Relaxed structures from a DFT study of P on N's site at the threading edge (a-type) dislocation in GaN (P63mc)

They can include metastable forms and reference structures, such as a clean host or a free molecule. Learned potentials proposed many of the starting structures, and made any amorphous part.

The defect in the dipole's cell (Ga340N339P), relaxed in r2SCAN:
680
Lattice="27.1054 0 -0.0001 1.511 27.6512 -0.0001 0 0 10.3674" pbc="T T T"
Ga 16.193 1.616 -0.001
Ga 22.858 1.605 -0.001
Ga 12.828 1.777 0
Ga 26.243 1.756 0
Ga 2.547 1.942 0
Ga 9.43 1.953 -0.001
Ga 4.118 4.737 0.001
Ga 7.867 4.755 0.001
Ga 19.523 7.015 -0.001
Ga 17.975 9.808 0.002
Ga 21.074 9.774 0.002
Ga 14.913 9.943 0.001
Ga 24.164 9.851 0.003
Ga 27.193 10.044 0.002
Ga 11.896 10.129 0.001
Ga 19.52 12.544 0.003
Ga 22.579 12.566 0.003
Ga 16.499 12.692 0.002
Ga 25.586 12.764 0.001
Ga 13.505 12.89 0.002
Ga 1.441 13.054 0
Ga 10.527 13.119 0
Ga 4.448 13.257 0
Ga 7.513 13.281 0
Ga 21.039 15.258 0.001
Ga 18.057 15.422 0.001
Ga 24.018 15.465 0.001
Ga 15.085 15.661 0.002
Ga 12.088 15.849 0.005
Ga 26.976 15.765 0.001
Ga 2.889 15.968 0.003
Ga 5.961 16.04 0.004
Ga 9.047 16.007 0
Ga 22.417 18.11 -0.001
Ga 16.743 18.416 0.005
Ga 25.323 18.477 0.006
Ga 13.712 18.6 0.003
Ga 1.262 18.681 0.005
Ga 10.634 18.711 0.012
Ga 4.367 18.789 0.002
Ga 7.497 18.779 0.011
Ga 18.862 21.113 0.002
Ga 23.206 21.134 0.001
Ga 15.596 21.287 0.001
Ga 26.489 21.333 0
Ga 2.635 21.488 0.002
Ga 12.38 21.455 0.009
Ga 5.853 21.567 0.01
Ga 21.033 23.701 0.005
Ga 17.534 23.899 0.004
Ga 24.541 23.916 0.005
Ga 27.94 24.103 0
Ga 7.478 24.311 0.008
Ga 10.838 24.253 0.007
Ga 19.349 26.496 -0.001
Ga 22.719 26.497 -0.001
Ga 15.947 26.666 0.001
Ga 26.135 26.667 0.002
Ga 2.435 26.846 0
Ga 12.566 26.854 0.002
Ga 5.824 27.008 0.001
N 17.978 9.817 1.947
N 21.078 9.78 1.946
N 24.169 9.859 1.945
N 14.907 9.954 1.948
N 11.878 10.143 1.946
N 27.209 10.053 1.944
N 3.034 10.373 1.925
N 8.942 10.416 1.925
N 5.987 10.648 1.901
N 19.527 12.561 1.938
N 22.573 12.582 1.937
N 16.505 12.704 1.942
N 25.58 12.774 1.94
N 13.511 12.911 1.946
N 1.434 13.065 1.938
N 10.533 13.132 1.939
N 4.435 13.287 1.931
N 7.525 13.309 1.931
N 21.038 15.293 1.921
N 18.049 15.429 1.933
N 24.022 15.471 1.932
N 15.087 15.683 1.945
N 26.971 15.781 1.942
N 12.092 15.87 1.945
N 2.882 15.987 1.94
N 9.057 16.025 1.941
N 5.965 16.058 1.942
N 19.575 18.11 1.911
N 22.488 18.125 1.911
N 16.697 18.441 1.942
N 25.362 18.497 1.94
N 13.689 18.62 1.945
N 1.281 18.694 1.944
N 10.626 18.728 1.942
N 4.378 18.798 1.945
N 7.506 18.792 1.942
N 18.596 21.157 1.93
N 23.463 21.176 1.93
N 26.572 21.343 1.949
N 9.115 21.538 1.922
N 12.346 21.458 1.948
N 5.868 21.562 1.949
N 19.522 1.534 1.964
N 16.196 1.591 1.965
N 22.856 1.577 1.965
N 26.246 1.729 1.964
N 12.824 1.753 1.964
N 2.553 1.915 1.967
N 9.424 1.929 1.967
N 5.992 2.092 1.973
N 17.884 4.281 1.96
N 21.164 4.266 1.959
N 24.47 4.337 1.961
N 14.59 4.375 1.961
N 0.726 4.497 1.963
N 11.245 4.537 1.964
N 4.165 4.708 1.972
N 7.818 4.728 1.973
N 19.525 7.011 1.954
N 22.733 7.032 1.954
N 16.325 7.076 1.955
N 25.953 7.145 1.955
N 13.122 7.213 1.956
N 2.09 7.36 1.952
N 9.892 7.413 1.954
N 5.211 7.794 1.952
N 6.779 7.805 1.952
N 15.505 21.301 1.95
N 2.665 21.484 1.953
N 21.033 23.641 1.981
N 17.519 23.888 1.969
N 24.554 23.901 1.968
N 14.145 24.067 1.96
N 27.949 24.083 1.961
N 4.19 24.228 1.96
N 10.834 24.228 1.954
N 7.482 24.287 1.955
N 19.353 26.464 1.97
N 22.714 26.464 1.97
N 15.946 26.642 1.965
N 26.137 26.639 1.965
N 2.436 26.817 1.963
N 12.563 26.825 1.965
N 5.822 26.978 1.967
N 9.18 26.973 1.965
Ga 19.919 19.934 2.496
Ga 22.144 19.949 2.495
Ga 7.477 20.636 2.519
Ga 10.719 20.572 2.519
Ga 9.145 23.403 2.517
Ga 17.852 0.676 2.591
Ga 21.192 0.674 2.591
Ga 14.476 0.831 2.592
Ga 24.582 0.825 2.592
Ga 0.883 1.003 2.593
Ga 11.09 1.013 2.593
Ga 4.302 1.18 2.59
Ga 7.68 1.179 2.59
Ga 16.22 3.441 2.592
Ga 19.521 3.382 2.592
Ga 22.829 3.424 2.592
Ga 12.885 3.593 2.592
Ga 26.182 3.567 2.592
Ga 2.478 3.755 2.596
Ga 9.5 3.772 2.596
Ga 5.993 3.97 2.597
Ga 17.91 6.124 2.593
Ga 21.135 6.108 2.593
Ga 14.688 6.219 2.592
Ga 24.372 6.177 2.592
Ga 0.526 6.333 2.591
Ga 11.45 6.379 2.591
Ga 3.816 6.532 2.592
Ga 8.175 6.554 2.594
Ga 19.52 8.849 2.595
Ga 16.403 8.917 2.596
Ga 22.649 8.869 2.595
Ga 25.755 8.981 2.596
Ga 13.325 9.057 2.596
Ga 1.698 9.185 2.597
Ga 10.291 9.245 2.597
Ga 4.61 9.551 2.59
Ga 7.377 9.568 2.59
Ga 17.981 11.648 2.595
Ga 21.058 11.608 2.594
Ga 24.13 11.69 2.595
Ga 14.948 11.796 2.595
Ga 27.15 11.894 2.593
Ga 11.947 11.995 2.593
Ga 3.004 12.193 2.593
Ga 8.973 12.237 2.592
Ga 5.987 12.403 2.592
Ga 19.514 14.377 2.592
Ga 22.574 14.397 2.592
Ga 16.502 14.537 2.592
Ga 25.581 14.604 2.592
Ga 13.529 14.758 2.592
Ga 1.434 14.895 2.593
Ga 10.53 14.963 2.593
Ga 4.441 15.09 2.594
Ga 7.506 15.114 2.594
Ga 21.038 17.089 2.576
Ga 18.061 17.247 2.588
Ga 24.014 17.287 2.588
Ga 15.136 17.529 2.592
Ga 26.934 17.617 2.593
Ga 12.125 17.707 2.595
Ga 2.856 17.809 2.593
Ga 9.052 17.846 2.601
Ga 5.943 17.879 2.596
Ga 16.993 20.262 2.588
Ga 25.077 20.312 2.588
Ga 13.875 20.45 2.59
Ga 28.212 20.517 2.588
Ga 4.291 20.625 2.592
Ga 19.164 22.915 2.593
Ga 22.904 22.932 2.592
Ga 15.77 23.122 2.585
Ga 26.312 23.157 2.586
Ga 2.555 23.313 2.588
Ga 12.444 23.285 2.594
Ga 5.854 23.39 2.596
Ga 21.033 25.547 2.589
Ga 17.603 25.722 2.591
Ga 24.47 25.732 2.591
Ga 14.212 25.901 2.59
Ga 27.881 25.914 2.591
Ga 4.161 26.067 2.59
Ga 7.5 26.126 2.592
Ga 10.844 26.066 2.592
N 17.914 6.128 4.546
N 21.128 6.114 4.545
N 14.712 6.219 4.544
N 24.347 6.182 4.544
N 0.444 6.325 4.541
N 11.535 6.367 4.542
N 3.559 6.491 4.521
N 8.438 6.512 4.522
N 19.517 8.843 4.539
N 16.405 8.906 4.539
N 22.643 8.863 4.538
N 13.342 9.041 4.538
N 25.74 8.969 4.536
N 1.66 9.165 4.532
N 10.333 9.222 4.533
N 4.538 9.536 4.502
N 7.453 9.553 4.503
N 17.971 11.631 4.534
N 21.057 11.594 4.533
N 24.139 11.673 4.532
N 14.942 11.779 4.536
N 27.155 11.879 4.533
N 11.943 11.975 4.537
N 3 12.187 4.523
N 8.979 12.231 4.524
N 5.988 12.368 4.512
N 19.502 14.348 4.523
N 22.588 14.369 4.522
N 16.498 14.524 4.531
N 25.588 14.594 4.529
N 13.523 14.739 4.536
N 1.44 14.884 4.531
N 10.523 14.954 4.534
N 4.446 15.073 4.527
N 7.5 15.099 4.529
N 21.04 17.013 4.493
N 18.088 17.243 4.516
N 23.991 17.285 4.516
N 15.157 17.512 4.537
N 26.916 17.607 4.535
N 12.131 17.697 4.539
N 2.848 17.799 4.536
N 9.049 17.849 4.547
N 5.938 17.874 4.537
N 20.249 19.856 4.544
N 21.817 19.867 4.543
N 17.145 20.249 4.544
N 24.929 20.302 4.544
N 13.922 20.445 4.547
N 28.166 20.517 4.545
N 4.277 20.628 4.545
N 7.46 20.631 4.459
N 10.746 20.564 4.46
N 9.145 23.436 4.463
N 17.848 0.7 4.558
N 21.196 0.7 4.558
N 14.475 0.854 4.556
N 24.582 0.853 4.556
N 0.882 1.032 4.557
N 11.091 1.039 4.556
N 4.307 1.215 4.56
N 7.676 1.215 4.561
N 19.52 3.398 4.553
N 22.828 3.443 4.552
N 16.22 3.457 4.553
N 12.893 3.609 4.553
N 26.174 3.586 4.553
N 2.465 3.771 4.56
N 9.515 3.785 4.56
N 5.994 4.032 4.573
N 19.212 22.94 4.564
N 22.857 22.958 4.564
N 15.789 23.131 4.555
N 26.292 23.171 4.555
N 2.549 23.331 4.552
N 12.44 23.294 4.56
N 5.862 23.401 4.559
N 21.033 25.58 4.566
N 17.608 25.743 4.559
N 24.465 25.757 4.559
N 14.212 25.921 4.555
N 27.878 25.941 4.555
N 4.165 26.093 4.556
N 10.839 26.094 4.556
N 7.501 26.15 4.554
Ga 9.119 21.543 4.904
Ga 4.884 7.712 5.085
Ga 7.11 7.729 5.087
Ga 16.192 1.616 5.182
Ga 19.522 1.556 5.182
Ga 22.858 1.605 5.183
Ga 12.826 1.776 5.182
Ga 26.244 1.756 5.183
Ga 2.548 1.941 5.182
Ga 9.43 1.952 5.182
Ga 5.992 2.128 5.179
Ga 17.884 4.295 5.182
Ga 21.162 4.282 5.182
Ga 14.596 4.389 5.18
Ga 24.463 4.355 5.18
Ga 0.706 4.511 5.178
Ga 11.266 4.548 5.177
Ga 4.118 4.737 5.184
Ga 7.867 4.755 5.184
Ga 19.523 7.015 5.183
Ga 22.719 7.037 5.182
Ga 16.336 7.077 5.182
Ga 25.908 7.147 5.18
Ga 13.168 7.211 5.179
Ga 1.943 7.351 5.18
Ga 10.043 7.401 5.18
Ga 17.975 9.808 5.186
Ga 21.074 9.774 5.186
Ga 14.912 9.943 5.185
Ga 24.164 9.851 5.186
Ga 27.193 10.044 5.185
Ga 11.896 10.13 5.185
Ga 3.011 10.371 5.179
Ga 8.968 10.414 5.18
Ga 5.989 10.572 5.168
Ga 19.52 12.544 5.186
Ga 22.579 12.566 5.187
Ga 16.499 12.692 5.185
Ga 25.587 12.764 5.184
Ga 13.504 12.892 5.184
Ga 1.441 13.054 5.183
Ga 10.527 13.121 5.184
Ga 4.448 13.259 5.182
Ga 7.514 13.283 5.183
Ga 21.039 15.257 5.184
Ga 18.056 15.422 5.184
Ga 24.018 15.465 5.184
Ga 15.084 15.661 5.185
Ga 26.976 15.766 5.184
Ga 12.086 15.853 5.183
Ga 2.89 15.968 5.186
Ga 5.963 16.045 5.182
Ga 9.047 16.012 5.189
Ga 19.651 18.094 5.181
Ga 22.417 18.11 5.182
Ga 16.741 18.416 5.188
Ga 25.323 18.477 5.189
Ga 13.711 18.6 5.187
Ga 1.263 18.682 5.187
Ga 10.635 18.748 5.177
Ga 4.367 18.79 5.186
Ga 7.496 18.817 5.177
Ga 18.859 21.113 5.184
Ga 23.205 21.134 5.184
Ga 15.591 21.287 5.179
Ga 26.49 21.333 5.182
Ga 12.347 21.439 5.172
Ga 2.64 21.488 5.18
Ga 5.885 21.549 5.173
Ga 21.033 23.701 5.189
Ga 17.532 23.899 5.188
Ga 24.541 23.916 5.188
Ga 14.149 24.079 5.186
Ga 27.942 24.102 5.184
Ga 4.192 24.245 5.185
Ga 10.804 24.238 5.174
Ga 7.511 24.295 5.173
Ga 19.348 26.495 5.183
Ga 22.719 26.497 5.183
Ga 15.946 26.665 5.185
Ga 26.136 26.667 5.185
Ga 2.437 26.844 5.184
Ga 12.563 26.849 5.181
Ga 5.826 27.004 5.179
Ga 9.176 27.004 5.181
N 19.523 1.535 7.147
N 16.198 1.593 7.148
N 22.855 1.577 7.148
N 26.245 1.73 7.147
N 12.831 1.762 7.147
N 2.547 1.924 7.149
N 17.884 4.281 7.143
N 21.165 4.267 7.143
N 24.47 4.338 7.144
N 14.593 4.378 7.144
N 0.723 4.5 7.146
N 11.246 4.54 7.148
N 19.525 7.011 7.138
N 22.732 7.032 7.138
N 16.326 7.076 7.138
N 25.952 7.146 7.138
N 13.123 7.214 7.14
N 2.089 7.359 7.136
N 9.893 7.413 7.137
N 5.211 7.794 7.135
N 6.779 7.805 7.136
N 17.979 9.816 7.13
N 21.078 9.78 7.129
N 24.169 9.859 7.129
N 14.908 9.951 7.131
N 11.878 10.142 7.129
N 27.209 10.052 7.127
N 3.033 10.37 7.108
N 8.942 10.414 7.108
N 5.987 10.646 7.085
N 19.528 12.56 7.121
N 22.572 12.582 7.121
N 16.506 12.703 7.126
N 25.579 12.774 7.123
N 13.514 12.903 7.128
N 1.432 13.062 7.121
N 10.533 13.128 7.123
N 4.431 13.277 7.113
N 7.526 13.306 7.114
N 21.038 15.293 7.104
N 18.052 15.428 7.116
N 24.021 15.47 7.115
N 15.09 15.678 7.129
N 12.101 15.843 7.123
N 26.969 15.78 7.125
N 2.878 15.981 7.124
N 5.953 16.03 7.12
N 9.057 16.022 7.127
N 19.578 18.11 7.094
N 22.49 18.123 7.094
N 16.705 18.44 7.125
N 25.36 18.497 7.124
N 13.704 18.611 7.131
N 1.273 18.693 7.128
N 10.67 18.687 7.126
N 4.363 18.79 7.131
N 7.461 18.753 7.126
N 18.607 21.158 7.113
N 23.461 21.177 7.113
N 15.535 21.304 7.129
N 26.563 21.344 7.131
N 12.404 21.439 7.131
N 2.636 21.487 7.132
N 5.81 21.546 7.132
P 9.115 21.542 7.118
N 14.148 24.07 7.146
N 27.946 24.086 7.144
N 4.187 24.231 7.145
N 10.847 24.292 7.141
N 7.47 24.35 7.14
N 15.949 26.644 7.149
N 26.136 26.64 7.149
N 2.433 26.82 7.147
N 12.583 26.85 7.143
N 5.804 27.003 7.145
N 9.427 1.936 7.151
N 5.99 2.099 7.157
N 4.163 4.71 7.155
N 7.818 4.73 7.156
N 21.033 23.642 7.165
N 17.523 23.89 7.152
N 24.553 23.902 7.152
N 19.355 26.465 7.153
N 22.714 26.464 7.153
N 9.18 26.992 7.151
Ga 19.925 19.934 7.679
Ga 22.148 19.945 7.681
Ga 17.853 0.677 7.775
Ga 21.192 0.675 7.775
Ga 14.478 0.834 7.776
Ga 24.582 0.826 7.776
Ga 0.881 1.006 7.777
Ga 11.101 1.03 7.777
Ga 4.293 1.196 7.774
Ga 7.681 1.193 7.774
Ga 16.221 3.442 7.775
Ga 19.522 3.383 7.775
Ga 22.829 3.425 7.775
Ga 12.889 3.599 7.776
Ga 26.181 3.568 7.776
Ga 2.474 3.761 7.78
Ga 9.502 3.777 7.78
Ga 5.992 3.975 7.78
Ga 17.91 6.124 7.776
Ga 21.135 6.109 7.776
Ga 14.689 6.221 7.776
Ga 24.372 6.178 7.776
Ga 0.524 6.335 7.775
Ga 11.451 6.38 7.775
Ga 3.815 6.533 7.776
Ga 8.175 6.555 7.777
Ga 19.521 8.849 7.779
Ga 16.404 8.916 7.78
Ga 22.649 8.869 7.779
Ga 25.755 8.981 7.78
Ga 13.325 9.057 7.78
Ga 1.697 9.184 7.781
Ga 10.291 9.245 7.781
Ga 4.61 9.55 7.774
Ga 7.377 9.567 7.774
Ga 17.982 11.647 7.779
Ga 21.058 11.607 7.778
Ga 24.13 11.689 7.779
Ga 14.95 11.792 7.779
Ga 27.148 11.893 7.777
Ga 11.947 11.992 7.777
Ga 3.001 12.188 7.776
Ga 8.972 12.234 7.776
Ga 5.986 12.401 7.776
Ga 19.515 14.376 7.776
Ga 22.574 14.397 7.775
Ga 16.506 14.534 7.776
Ga 25.579 14.603 7.775
Ga 13.537 14.745 7.777
Ga 1.43 14.892 7.776
Ga 10.53 14.959 7.776
Ga 4.431 15.076 7.779
Ga 7.505 15.11 7.777
Ga 21.039 17.088 7.76
Ga 18.066 17.245 7.771
Ga 24.014 17.285 7.772
Ga 15.148 17.522 7.777
Ga 26.929 17.615 7.777
Ga 12.152 17.663 7.774
Ga 2.843 17.802 7.778
Ga 5.913 17.836 7.774
Ga 9.053 17.853 7.769
Ga 17.011 20.261 7.772
Ga 25.073 20.312 7.772
Ga 13.927 20.444 7.768
Ga 10.896 20.465 7.85
Ga 28.196 20.516 7.772
Ga 4.241 20.62 7.771
Ga 19.167 22.916 7.776
Ga 22.903 22.932 7.776
Ga 15.774 23.124 7.768
Ga 26.31 23.158 7.769
Ga 2.551 23.316 7.771
Ga 12.44 23.284 7.764
Ga 5.858 23.389 7.766
Ga 21.033 25.548 7.772
Ga 17.605 25.724 7.774
Ga 24.469 25.733 7.775
Ga 14.216 25.905 7.773
Ga 27.879 25.916 7.775
Ga 4.157 26.071 7.773
Ga 10.869 26.116 7.771
Ga 7.475 26.175 7.771
Ga 7.296 20.536 7.851
Ga 9.147 23.616 7.85
N 17.849 0.7 9.742
N 21.196 0.7 9.742
N 14.476 0.855 9.74
N 24.582 0.854 9.739
N 0.881 1.033 9.741
N 11.093 1.042 9.742
N 4.305 1.218 9.745
N 7.676 1.216 9.745
N 19.52 3.398 9.736
N 22.827 3.443 9.736
N 16.22 3.457 9.736
N 12.894 3.61 9.737
N 26.173 3.587 9.737
N 2.464 3.772 9.744
N 9.515 3.786 9.745
N 17.914 6.128 9.729
N 21.128 6.114 9.729
N 14.713 6.22 9.728
N 24.347 6.182 9.728
N 0.444 6.325 9.725
N 11.535 6.367 9.725
N 3.559 6.491 9.705
N 8.438 6.512 9.706
N 19.517 8.843 9.723
N 16.406 8.906 9.723
N 22.643 8.863 9.722
N 13.343 9.041 9.721
N 25.739 8.969 9.72
N 1.659 9.165 9.716
N 10.333 9.222 9.717
N 4.538 9.536 9.686
N 7.453 9.553 9.686
N 17.971 11.631 9.717
N 21.057 11.594 9.717
N 24.139 11.673 9.716
N 14.942 11.778 9.72
N 27.155 11.878 9.717
N 11.944 11.974 9.72
N 2.999 12.186 9.708
N 8.979 12.23 9.708
N 5.987 12.367 9.696
N 19.503 14.348 9.706
N 22.588 14.369 9.706
N 16.499 14.524 9.715
N 25.588 14.594 9.713
N 13.525 14.736 9.721
N 1.439 14.883 9.715
N 10.525 14.951 9.718
N 4.444 15.071 9.713
N 7.498 15.097 9.713
N 21.041 17.013 9.677
N 18.09 17.243 9.7
N 23.991 17.285 9.7
N 15.159 17.512 9.722
N 26.916 17.607 9.719
N 12.136 17.688 9.721
N 2.846 17.798 9.721
N 9.05 17.841 9.714
N 5.932 17.866 9.718
N 20.252 19.857 9.728
N 21.82 19.866 9.728
N 17.149 20.249 9.73
N 24.929 20.302 9.728
N 13.932 20.444 9.729
N 28.163 20.517 9.73
N 4.268 20.627 9.727
N 19.213 22.94 9.749
N 22.857 22.958 9.748
N 15.792 23.131 9.739
N 26.291 23.171 9.739
N 2.546 23.33 9.735
N 12.448 23.296 9.729
N 5.854 23.404 9.727
N 21.033 25.58 9.749
N 17.609 25.743 9.743
N 24.465 25.757 9.742
N 14.214 25.925 9.74
N 27.877 25.941 9.739
N 4.163 26.096 9.74
N 10.844 26.102 9.738
N 7.496 26.158 9.737
N 5.994 4.033 9.757
N 7.453 20.628 9.786
N 10.753 20.56 9.787
N 9.145 23.443 9.794
Ga 4.884 7.712 10.269
Ga 7.11 7.729 10.271
Ga 9.118 21.542 10.317
Ga 19.522 1.556 10.366
Ga 5.992 2.129 10.364
Ga 17.884 4.295 10.366
Ga 21.162 4.282 10.366
Ga 14.597 4.39 10.364
Ga 24.463 4.355 10.364
Ga 0.705 4.512 10.362
Ga 11.266 4.548 10.361
Ga 22.719 7.037 10.366
Ga 16.337 7.077 10.366
Ga 25.908 7.147 10.364
Ga 13.169 7.211 10.363
Ga 1.943 7.351 10.364
Ga 10.043 7.401 10.364
Ga 3.01 10.371 10.364
Ga 8.968 10.413 10.364
Ga 5.989 10.571 10.352
Ga 19.652 18.095 10.365
Ga 14.154 24.082 10.365
Ga 4.187 24.248 10.364
Ga 9.176 27.003 10.365
